Relaxed surfaces of YP (Fm-3m)

Miller indices refer to the conventional cell with roughly a = 5.6 Å. A slab's termination, or an adsorbate's site, needn't be the most stable one. Unless it was free, the lattice is the bulk crystal's, which may come from another functional.

A (100) slab (6 P and 6 Y atoms), relaxed in r2SCAN+rVV10:
12
Lattice="4.0069 0 0 0 4.0069 0 0 0 29.4666" pbc="T T F"
P 0 0 7.609
Y 2.003 2.003 7.737
Y 0 0 10.475
P 2.003 2.003 10.49
P 0 0 13.31
Y 2.003 2.003 13.322
Y 0 0 16.145
P 2.003 2.003 16.157
P 0 0 18.977
Y 2.003 2.003 18.992
Y 0 0 21.729
P 2.003 2.003 21.858
